Relaxed structures: Zn0.6875Mg0.3125Se0.5625Te0.4375/ZnSe0.0625Te0.9375 on ZnSe0.375Te0.625(001)

Each layer is strained to the substrate's lattice, and an alloy is one quasirandom cell.

Bulk Zn0.6875Mg0.3125Se0.5625Te0.4375, strained in its (001) plane (5 Mg, 9 Se, 7 Te and 11 Zn atoms), relaxed in r2SCAN+rVV10:
32
Lattice="8.375 0 0 0 8.375 0 0 0 11.911" pbc="T T T"
Zn 8.311 4.183 0.685
Zn 0.008 0.009 0.788
Zn 4.288 4.183 0.854
Zn 4.153 0.008 0.96
Se 6.331 0.088 2.188
Se 6.346 4.108 2.176
Te 2.056 4.19 2.234
Se 2.02 0.007 2.258
Mg 6.422 6.28 3.53
Zn 6.326 2.105 3.625
Zn 2.05 2.012 3.714
Zn 1.976 6.372 3.674
Se 4.216 2.037 4.99
Se 8.346 2.133 5.097
Se 0.025 6.244 5.142
Te 4.162 6.334 5.073
Zn 0.013 4.185 6.515
Mg 8.29 0 6.569
Mg 4.158 4.053 6.551
Mg 4.28 0.129 6.723
Te 1.998 4.175 8.249
Te 6.36 4.233 8.171
Se 6.34 8.317 8.218
Te 2.038 0.017 8.309
Mg 6.444 1.97 9.733
Zn 6.373 6.364 9.726
Zn 1.973 6.269 9.843
Zn 1.967 2.111 9.852
Se 0.034 2.067 11.329
Te 4.158 2.069 11.274
Te 4.212 6.309 11.257
Se 8.327 6.313 11.271

Bulk ZnSe0.0625Te0.9375, strained in its (001) plane (ZnSe0.0625Te0.9375), relaxed in r2SCAN+rVV10:
{"group": "Pmm2", "cell": {"a": 8.375, "b": 8.375, "c": 12.425}, "sites": [["Se", "1a", 0, 0, 0.1878], ["Te", "1a", 0, 0, 0.6875], ["Te", "1b", 0, 0.5, 0.1873], ["Te", "1b", 0, 0.5, 0.6874], ["Te", "1c", 0.5, 0, 0.1873], ["Te", "1c", 0.5, 0, 0.6872], ["Te", "1d", 0.5, 0.5, 0.1876], ["Te", "1d", 0.5, 0.5, 0.6878], ["Te", "4i", 0.2475, 0.2485, 0.4352], ["Te", "4i", 0.2484, 0.2474, 0.9398], ["Zn", "2e", 0.2386, 0, 0.0696], ["Zn", "2e", 0.2499, 0, 0.562], ["Zn", "2f", 0.249, 0.5, 0.5608], ["Zn", "2f", 0.2498, 0.5, 0.0622], ["Zn", "2g", 0, 0.2392, 0.3055], ["Zn", "2g", 0, 0.25, 0.8128], ["Zn", "2h", 0.5, 0.2482, 0.8144], ["Zn", "2h", 0.5, 0.2495, 0.3127]]}

A superlattice of the two layers (6 Mg, 17 Se, 31 Te and 42 Zn atoms), relaxed in r2SCAN:
96
Lattice="8.375 0 0 0 8.375 0 0 0 36.5061" pbc="T T T"
Zn 8.318 4.135 0.669
Zn 4.24 4.152 0.714
Zn 0.002 0.046 0.787
Zn 4.17 0.011 0.848
Se 6.295 4.084 2.099
Se 2.054 0.028 2.218
Se 6.306 0.085 2.161
Te 2.071 4.157 2.208
Mg 6.408 6.252 3.484
Zn 6.305 2.104 3.612
Zn 1.998 6.371 3.627
Zn 2.069 2.003 3.727
Se 4.22 2.037 5.024
Se 8.337 2.126 5.083
Se 0.025 6.24 5.095
Te 4.167 6.332 5.063
Zn 0.006 4.188 6.512
Mg 4.148 4.068 6.567
Mg 8.282 8.361 6.561
Mg 4.283 0.112 6.741
Te 6.355 4.233 8.181
Se 6.344 8.313 8.234
Te 2.028 0.016 8.323
Te 1.985 4.178 8.264
Mg 6.428 1.971 9.752
Zn 6.368 6.358 9.757
Zn 1.956 2.113 9.881
Zn 1.959 6.272 9.875
Te 4.153 2.082 11.313
Te 4.207 6.298 11.292
Se 8.315 6.311 11.319
Se 0.013 2.073 11.366
Zn 8.282 4.183 12.669
Zn 0.001 0.015 12.755
Zn 4.293 4.186 12.839
Zn 4.151 0.005 12.897
Se 2.032 0.008 14.215
Se 6.313 0.08 14.158
Se 6.337 4.108 14.21
Te 2.044 4.198 14.207
Mg 6.429 6.309 15.552
Zn 2.064 2.015 15.682
Zn 6.31 2.059 15.655
Zn 1.978 6.38 15.655
Se 4.183 2.056 17.022
Se 0.004 2.066 17.076
Te 4.148 6.326 17.092
Se 0.049 6.338 17.157
Zn 0.021 4.18 18.411
Zn 0.092 0.042 18.55
Zn 4.179 4.079 18.45
Zn 4.109 0.115 18.578
Se 2.092 0.037 20.032
Te 6.296 0.037 20.045
Te 2.089 4.159 20.017
Te 6.297 4.177 19.998
Zn 2.08 2.01 21.532
Zn 2.108 6.37 21.473
Zn 6.305 2.118 21.615
Zn 6.287 6.285 21.566
Te 4.175 2.09 23.134
Te 0.03 6.294 23.109
Te 4.175 6.293 23.115
Te 0.024 2.09 23.163
Zn 4.191 0 24.712
Zn 0.01 4.204 24.712
Zn 4.185 4.194 24.707
Zn 0.005 8.365 24.719
Te 2.1 0.001 26.295
Te 2.099 4.196 26.294
Te 6.285 4.192 26.307
Te 6.285 8.373 26.294
Zn 2.102 2.103 27.867
Zn 6.292 2.076 27.895
Zn 2.104 6.281 27.871
Zn 6.291 6.3 27.895
Te 0.025 2.079 29.47
Te 4.178 2.077 29.466
Te 0.024 6.296 29.465
Te 4.18 6.298 29.46
Zn 0.001 4.191 31.02
Zn 4.19 4.192 31.009
Zn 0.108 8.371 31.085
Zn 4.085 8.37 31.08
Te 6.279 8.363 32.543
Te 2.101 4.199 32.587
Te 6.277 4.195 32.594
Se 2.1 8.357 32.579
Zn 2.111 1.998 34.035
Zn 6.261 2.062 34.118
Zn 2.101 6.37 34.098
Zn 6.275 6.309 34.155
Te 0.017 2.05 35.618
Te 4.166 2.04 35.675
Te 0.006 6.313 35.707
Te 4.181 6.311 35.726
